Relaxed surfaces of Ti29O14N21 (R-3)

Miller indices refer to the conventional cell with roughly a = 7.9 Å, c = 36.0 Å. A slab's termination, or an adsorbate's site, needn't be the most stable one. Unless it was free, the lattice is the bulk crystal's, which may come from another functional.

A (2-1-16) slab (84 N, 56 O and 116 Ti atoms), relaxed in r2SCAN:
256
Lattice="13.6884 0 0 4.5628 14.3416 0 0 0 27.7813" pbc="T T F"
O 14.531 2.893 7.308
O 11.919 6.812 7.416
N 11.33 0.492 7.529
Ti 13 1.912 7.543
N 15.038 8.92 7.508
Ti 16.962 13.263 7.47
N 15.539 11.985 7.561
O 11.638 3.213 7.774
Ti 13.472 7.827 7.778
Ti 14.055 10.635 7.869
Ti 10.09 2.022 8.032
O 9.046 6.996 8.038
N 12.326 9.325 7.973
N 12.654 12.207 7.974
Ti 14.239 13.528 7.986
N 8.382 0.808 8.065
O 8.741 3.516 8.243
Ti 10.654 7.807 8.29
N 9.452 9.556 8.434
Ti 11.083 10.908 8.365
Ti 11.387 13.808 8.442
N 5.513 1.084 8.499
Ti 7.146 2.367 8.498
N 9.749 12.486 8.466
O 6.082 7.026 8.641
O 5.747 4.01 8.676
Ti 7.757 8.123 8.76
Ti 8.169 11.159 8.837
N 6.547 9.806 8.875
N 6.86 12.766 8.926
Ti 8.507 14.109 8.905
N 2.627 1.384 8.997
Ti 4.237 2.606 8.97
O 3.436 7.263 9.014
Ti 1.4 3.066 9.078
O 3.071 4.303 9.063
Ti 4.654 5.767 9.084
Ti 1.103 0.039 9.244
Ti 4.946 8.585 9.264
Ti 15.781 8.688 9.274
N 3.645 10.101 9.35
Ti 5.292 11.392 9.289
N 17.605 13.076 9.329
N 13.36 1.729 9.431
O 13.977 7.705 9.542
O 13.726 4.473 9.635
Ti 16.053 11.655 9.609
Ti 11.695 0.369 9.702
Ti 12.096 3.463 9.747
N 14.359 10.454 9.803
N 14.648 13.407 9.921
N 10.421 2.052 9.963
Ti 12.735 9.212 10.042
Ti 9.078 3.747 10.128
O 10.723 4.815 10.126
Ti 13.013 12.12 10.128
Ti 8.777 0.729 10.24
O 11.079 7.921 10.199
N 11.414 10.769 10.335
N 7.519 2.361 10.44
N 11.701 13.734 10.405
O 8.129 8.244 10.545
Ti 9.739 9.499 10.502
O 7.839 5.142 10.631
Ti 10.083 12.339 10.621
Ti 5.878 1.055 10.694
Ti 6.237 3.947 10.71
N 8.46 11.061 10.835
N 4.548 2.67 10.909
O 4.892 5.559 10.927
N 8.799 14.025 10.853
Ti 2.927 1.341 11.144
O 5.219 8.598 11.074
Ti 6.902 9.75 11.065
Ti 7.176 12.662 11.104
Ti 3.209 4.272 11.185
N 5.516 11.342 11.247
N 1.297 0.002 11.268
N 1.61 2.992 11.31
O 15.964 8.91 11.402
Ti 4.229 13.031 11.432
Ti 13.675 1.687 11.528
O 1.96 5.755 11.548
Ti 13.957 4.661 11.604
Ti 3.833 9.965 11.587
N 16.306 11.638 11.69
N 12.066 0.31 11.786
N 12.397 3.308 11.807
Ti 14.632 10.277 11.858
Ti 10.786 1.974 12.006
O 12.637 6.202 12.013
Ti 14.998 13.292 11.984
Ti 11.086 4.846 12.057
O 12.966 9.083 12.072
Ti 11.429 7.806 12.247
N 13.387 11.988 12.224
N 9.133 0.634 12.276
N 9.447 3.627 12.31
Ti 11.768 10.752 12.393
Ti 7.812 2.311 12.495
Ti 8.194 5.375 12.539
O 9.881 6.489 12.455
O 10.197 9.387 12.512
Ti 12.063 13.615 12.479
N 10.42 12.306 12.722
N 6.201 0.93 12.76
N 6.521 3.943 12.771
Ti 8.857 10.876 12.877
Ti 9.11 13.938 12.941
Ti 4.859 2.552 12.958
Ti 5.201 5.566 12.959
O 6.851 6.681 12.954
O 7.177 9.866 12.993
N 3.246 1.252 13.213
N 3.571 4.255 13.238
N 7.513 12.615 13.174
Ti 5.904 11.346 13.267
Ti 1.966 2.923 13.433
Ti 2.247 6 13.411
O 3.895 6.982 13.425
Ti 6.152 14.306 13.353
O 4.254 10.101 13.548
N 4.553 12.945 13.584
N 14.016 1.584 13.652
N 14.365 4.56 13.693
Ti 16.582 11.647 13.738
O 14.989 10.484 13.843
Ti 12.39 0.248 13.892
Ti 12.706 3.206 13.889
O 14.67 7.312 13.939
Ti 13.076 6.149 14.044
N 11.08 1.871 14.13
N 15.293 13.236 14.089
N 11.417 4.851 14.198
O 11.716 7.695 14.234
Ti 9.441 0.532 14.348
Ti 9.818 3.49 14.428
O 12.075 10.814 14.356
Ti 13.723 11.796 14.37
Ti 10.066 6.45 14.514
N 12.399 13.541 14.543
N 8.161 2.203 14.569
N 8.457 5.18 14.608
Ti 6.548 0.903 14.823
Ti 6.86 3.858 14.841
O 8.793 7.93 14.788
O 9.119 11.115 14.827
Ti 10.769 12.23 14.822
Ti 7.113 6.92 14.905
N 5.206 2.525 15.021
N 9.449 13.852 15.01
N 5.549 5.49 15.059
Ti 7.776 12.421 15.243
Ti 3.595 1.143 15.286
Ti 3.907 4.181 15.302
O 5.773 8.409 15.27
O 6.089 11.307 15.326
Ti 4.202 7.044 15.388
N 2.274 2.821 15.505
Ti 4.541 9.99 15.535
N 6.523 14.169 15.471
N 2.583 5.808 15.558
O 3.004 8.713 15.709
Ti 4.884 12.95 15.724
Ti 0.621 1.481 15.775
Ti 14.66 4.504 15.797
O 17.021 11.594 15.768
Ti 15.027 7.519 15.923
N 12.698 0.146 15.975
N 13.029 3.144 15.995
N 13.352 6.158 16.092
Ti 12.136 7.831 16.194
O 14.01 12.041 16.234
Ti 15.701 13.135 16.177
Ti 11.42 1.767 16.254
Ti 11.741 4.765 16.349
O 13.694 8.886 16.379
N 9.797 0.462 16.472
N 10.11 3.452 16.513
N 10.454 6.454 16.534
Ti 8.48 2.113 16.637
Ti 12.76 13.524 16.597
Ti 8.794 5.134 16.677
Ti 9.068 8.045 16.717
O 10.75 9.197 16.707
N 6.859 0.784 16.872
N 7.17 3.771 16.928
N 7.51 6.735 16.946
O 11.078 12.237 16.854
Ti 5.529 2.399 17.087
O 8.131 12.654 17.15
Ti 9.733 13.849 17.071
Ti 5.886 5.457 17.161
O 7.841 9.552 17.237
N 3.888 1.093 17.341
Ti 6.231 8.297 17.279
N 4.269 4.062 17.377
N 4.556 7.027 17.446
Ti 2.63 2.726 17.541
O 4.891 9.875 17.583
Ti 2.957 5.676 17.653
Ti 3.235 8.583 17.739
O 5.247 12.981 17.655
Ti 6.892 14.049 17.653
N 0.986 1.402 17.818
N 15.011 4.389 17.86
N 15.299 7.342 17.978
Ti 17.562 14.333 18.035
Ti 13.401 3.085 18.079
O 15.932 13.322 18.146
Ti 13.605 6.141 18.173
O 15.681 10.091 18.239
N 11.735 1.725 18.351
N 12.325 7.695 18.431
Ti 10.304 3.415 18.537
N 12.053 4.72 18.452
Ti 10.677 6.404 18.493
Ti 13.877 9.108 18.507
Ti 11.024 9.211 18.517
Ti 10.007 0.389 18.704
Ti 11.315 12.029 18.698
O 12.899 13.493 18.718
Ti 7.17 0.848 18.811
N 8.78 2.07 18.784
O 12.534 10.533 18.767
Ti 7.463 3.687 18.876
N 9.11 5.03 18.856
Ti 7.801 6.637 18.945
N 9.423 7.99 18.907
Ti 8.213 9.673 19.021
O 9.888 10.77 19.14
O 10.223 13.786 19.106
Ti 4.261 1.087 19.283
N 5.894 2.37 19.283
Ti 4.583 3.988 19.339
N 6.221 5.31 19.315
N 6.518 8.24 19.348
Ti 4.887 6.888 19.416
Ti 5.316 9.989 19.491
O 7.228 14.28 19.539
Ti 1.317 1.432 19.749
N 3.025 2.646 19.716
O 6.924 10.8 19.743
Ti 1.731 4.268 19.796
N 3.316 5.589 19.808
N 3.644 8.471 19.809
Ti 15.603 7.161 19.912
O 13.458 0.242 20.007
Ti 16.186 9.969 20.003
Ti 12.096 1.542 20.239
N 14.119 5.811 20.22
N 13.765 2.962 20.253
Ti 12.696 4.533 20.312
N 14.62 8.876 20.273
O 4.051 10.984 20.365
O 10.565 0.561 20.473

A (2-1-13) slab (63 N, 42 O and 87 Ti atoms), relaxed in r2SCAN with the first 74 atoms held:
192
Lattice="12.808 0 0 2.4382 13.4695 0 0 0 26.6676" pbc="T T F"
Ti 4.046 4.844 11.141
O 14.56 13.28 11.141
Ti 9.903 8.136 11.282
N 5.036 3.05 11.366
N 10.903 6.291 11.417
Ti 6.065 1.221 11.508
O 3.939 9.558 11.487
Ti 12.016 4.531 11.599
Ti 4.77 7.814 11.696
N 9.533 12.848 11.668
O 12.698 2.682 11.813
Ti 10.597 11.02 11.798
N 5.75 5.915 11.886
N 11.61 9.182 11.963
O 4.644 12.417 12.043
Ti 6.819 4.076 12.071
Ti 12.551 7.345 12.066
N 7.789 2.24 12.192
Ti 5.393 10.616 12.279
Ti 8.802 0.438 12.368
O 13.573 5.567 12.362
N 6.436 8.778 12.449
Ti 7.496 6.956 12.536
N 12.306 12.017 12.51
O 2.898 1.794 12.571
N 8.504 5.092 12.731
Ti 13.382 10.083 12.675
Ti 3.635 0.006 12.918
Ti 9.542 3.228 12.857
O 14.232 8.262 12.87
N 7.122 11.644 12.949
N 10.562 1.384 13.047
Ti 2.438 6.514 12.998
O 3.453 4.766 13.125
Ti 8.142 9.8 13.138
Ti 14.049 13.022 13.077
Ti 4.302 2.945 13.32
N 9.18 7.936 13.265
O 14.787 11.234 13.425
N 5.379 1.012 13.485
N 11.248 4.25 13.546
Ti 10.188 6.072 13.459
O 4.111 7.461 13.633
Ti 8.882 12.59 13.627
Ti 12.292 2.412 13.716
N 9.895 10.788 13.803
Ti 5.133 5.683 13.929
Ti 10.866 8.952 13.924
O 0.233 0.611 13.952
N 6.074 3.846 14.032
N 11.935 7.113 14.109
Ti 7.087 2.008 14.198
O 4.987 10.346 14.182
N 8.151 0.18 14.327
Ti 12.914 5.214 14.299
Ti 5.668 8.497 14.396
O 0.937 3.47 14.508
Ti 11.62 11.807 14.487
N 6.782 6.737 14.578
N 12.648 9.978 14.63
Ti 7.782 4.892 14.713
N 8.842 3.036 14.874
O 1.752 6.324 14.893
Ti 13.638 8.184 14.854
Ti 6.484 11.358 14.894
O 5.563 13.218 14.854
Ti 9.903 1.18 15.035
N 7.475 9.564 15.118
O 3.939 2.602 15.239
N 13.341 12.805 15.169
Ti 8.503 7.735 15.26
Ti 4.77 0.859 15.449
N 9.533 5.892 15.42
Ti 14.454 11.046 15.352
O 0.897 0.056 7.443
O 2.012 2.927 7.366
N 5.222 10.058 7.606
Ti 4.383 11.842 7.597
N 7.232 6.407 7.891
Ti 6.262 8.266 7.932
Ti 2.414 1.257 8.006
N 5.909 12.871 8.037
N 9.248 2.761 8.169
Ti 8.288 4.635 8.206
O 2.319 5.791 8.222
N 7.866 9.202 8.43
Ti 10.159 1.037 8.533
Ti 2.946 4.069 8.539
Ti 6.867 11.022 8.462
O 13.591 12.753 8.619
N 4.086 2.188 8.733
N 9.908 5.548 8.704
Ti 8.838 7.387 8.744
O 2.926 8.619 8.827
Ti 5.05 0.368 8.95
N 8.572 12.044 8.936
O 11.832 1.826 9.087
Ti 10.844 3.709 9.068
Ti 0.009 0.009 9.226
N 4.665 5.084 9.17
Ti 3.423 6.856 9.205
N 10.58 8.395 9.209
Ti 9.499 10.196 9.264
O 3.531 11.682 9.317
N 6.723 1.405 9.504
Ti 5.653 3.195 9.494
Ti 11.489 6.533 9.539
Ti 4.229 9.682 9.481
O 12.385 4.762 9.661
N 5.373 7.942 9.692
O 1.738 0.951 9.82
Ti 6.358 6.071 9.753
N 11.24 11.214 9.752
Ti 10.128 13.023 9.786
N 7.428 4.293 9.981
Ti 8.376 2.419 10.099
Ti 12.159 9.356 10.07
O 13.041 7.591 10.171
Ti 5.208 12.627 10.168
N 9.464 0.605 10.339
O 2.509 3.821 10.323
N 6.101 10.785 10.294
Ti 12.88 12.139 10.432
Ti 7.11 8.992 10.475
N 8.136 7.143 10.574
Ti 3.281 2.006 10.697
Ti 9.168 5.289 10.747
O 13.708 10.435 10.71
N 4.372 0.222 10.864
N 10.193 3.481 10.908
Ti 7.801 11.846 11.021
Ti 11.183 1.66 11.073
O 3.085 6.688 11.089
N 8.845 9.992 11.144
Ti 10.581 4.046 15.52
O 2.398 9.236 15.604
N 8.205 12.423 15.615
N 11.582 2.241 15.689
Ti 12.531 0.432 15.848
Ti 9.246 10.596 15.806
O 4.67 5.409 15.862
N 10.25 8.755 15.932
Ti 11.264 6.935 16.079
N 6.475 1.831 16.222
N 12.304 5.081 16.247
O 3.177 12.093 16.182
O 5.34 8.299 16.35
Ti 7.572 0.002 16.408
Ti 13.296 3.191 16.365
Ti 5.362 3.671 16.352
Ti 6.213 6.521 16.459
N 10.972 11.608 16.538
O 1.386 1.333 16.726
Ti 8.254 2.888 16.745
N 7.148 4.663 16.725
Ti 12.046 9.815 16.725
Ti 4.911 12.973 16.758
N 13.019 7.949 16.852
O 5.864 11.219 16.909
Ti 6.872 9.377 16.972
N 9.19 1.016 17.055
Ti 1.341 6.185 17.088
Ti 12.724 12.698 17.083
N 13.676 10.85 17.246
O 1.938 4.281 17.324
Ti 8.895 5.695 17.281
N 7.789 7.51 17.303
O 4.095 0.417 17.414
Ti 2.059 9.004 17.43
Ti 7.63 12.115 17.475
Ti 10.886 2.02 17.582
N 9.818 3.843 17.586
O 2.661 7.26 17.692
Ti 9.537 8.524 17.786
N 8.48 10.306 17.848
N 11.863 0.19 18.017
Ti 5.649 1.334 17.978
Ti 11.515 4.89 18.041
Ti 2.504 11.828 18.011
O 5.073 3.148 18.072
N 10.497 6.697 18.126
N 12.48 3.072 18.337
Ti 10.095 11.255 18.324
N 9.146 13.117 18.366
Ti 0.769 1.21 18.572
Ti 12.103 7.633 18.611
N 11.163 9.486 18.625
O 2.95 10.119 18.608
O 4.066 12.942 18.552
N 13.154 5.832 18.936
Ti 1.179 4.008 18.99
O 1.694 2.338 19.731
